Relaxed point defects in Si2ON2 (Cmc21)

Each is one defect in a periodic cell, named by the atoms that it adds and removes. Nearby atoms may have rearranged, and its site needn't be the most stable one. Unless it was free, the lattice is the bulk crystal's, which may come from another functional.

One N vacancy (N31O16Si32, net moment 1 μB), relaxed in r2SCANh:
79
Lattice="8.8687 -5.4911 0 -17.7373 0 0 8.8687 0 -9.6952" pbc="T T T"
Si 11.74 -1.893 -9.662
Si 1.54 -4.665 -9.613
Si 2.808 -1.927 -9.64
O 8.865 -4.313 -9.46
O -4.421 -1.566 -9.463
O -0.045 -4.397 -9.423
O 4.392 -1.672 -9.431
N -2.521 -3.437 -8.969
N -1.907 -0.7 -8.953
N 6.855 -0.707 -8.975
N 6.335 -3.465 -8.949
N 11.37 -3.41 -8.927
N -6.933 -0.675 -8.86
N 1.931 -0.643 -8.917
N 2.38 -3.403 -8.799
Si -2.859 -3.595 -7.295
Si 5.943 -3.614 -7.276
Si 11.751 -3.574 -7.262
Si 7.221 -0.889 -7.314
Si -1.555 -0.838 -7.279
Si -7.412 -0.93 -7.206
Si 1.573 -0.775 -7.243
Si 2.816 -3.533 -7.104
O -8.973 -1.358 -7.11
O 4.377 -3.983 -7.004
O -4.425 -3.916 -7.022
O 0.014 -1.14 -7
N -1.939 -4.854 -6.57
N 6.906 -4.828 -6.527
N 10.788 -4.762 -6.489
N -6.348 -2.075 -6.497
N -2.461 -2.097 -6.536
N 6.266 -2.088 -6.536
N 2.555 -1.95 -6.474
Si 1.721 -4.608 -5.071
Si -1.479 -4.69 -4.921
Si 7.278 -4.667 -4.856
O 0.109 -4.354 -4.882
Si -2.806 -1.96 -4.862
Si 10.412 -4.617 -4.818
Si -5.962 -1.918 -4.835
Si 5.992 -1.908 -4.85
Si 2.883 -1.836 -4.789
O 8.838 -4.311 -4.603
O -4.379 -1.69 -4.604
O 4.453 -1.512 -4.526
N -2.386 -3.458 -4.113
N 2.501 -3.363 -4.092
N 6.339 -3.432 -4.111
N -10.738 -0.696 -4.14
N -1.924 -0.694 -4.105
N -6.799 -0.592 -4.144
N -6.416 -3.383 -4.05
N 1.934 -0.616 -4.042
Si -2.843 -3.601 -2.458
Si -10.395 -0.832 -2.457
Si -7.243 -0.777 -2.468
Si -6.005 -3.554 -2.389
Si 5.994 -3.565 -2.435
Si 2.855 -3.531 -2.423
Si -1.579 -0.834 -2.427
Si 1.561 -0.786 -2.374
O -8.815 -1.125 -2.263
O -4.424 -3.904 -2.237
O 4.425 -3.85 -2.163
O -0.008 -1.123 -2.15
N -1.923 -4.829 -1.684
N 1.949 -4.78 -1.668
N 6.903 -4.819 -1.688
N -11.325 -2.063 -1.69
N -2.509 -2.087 -1.691
N -6.918 -4.784 -1.59
N -6.379 -2.045 -1.639
N 2.481 -2.034 -1.637
Si -1.566 -4.674 -0.008
Si 7.257 -4.692 -0.014
Si 1.57 -4.638 0
Si -2.913 -1.963 -0.024
Si -11.724 -1.918 -0.02
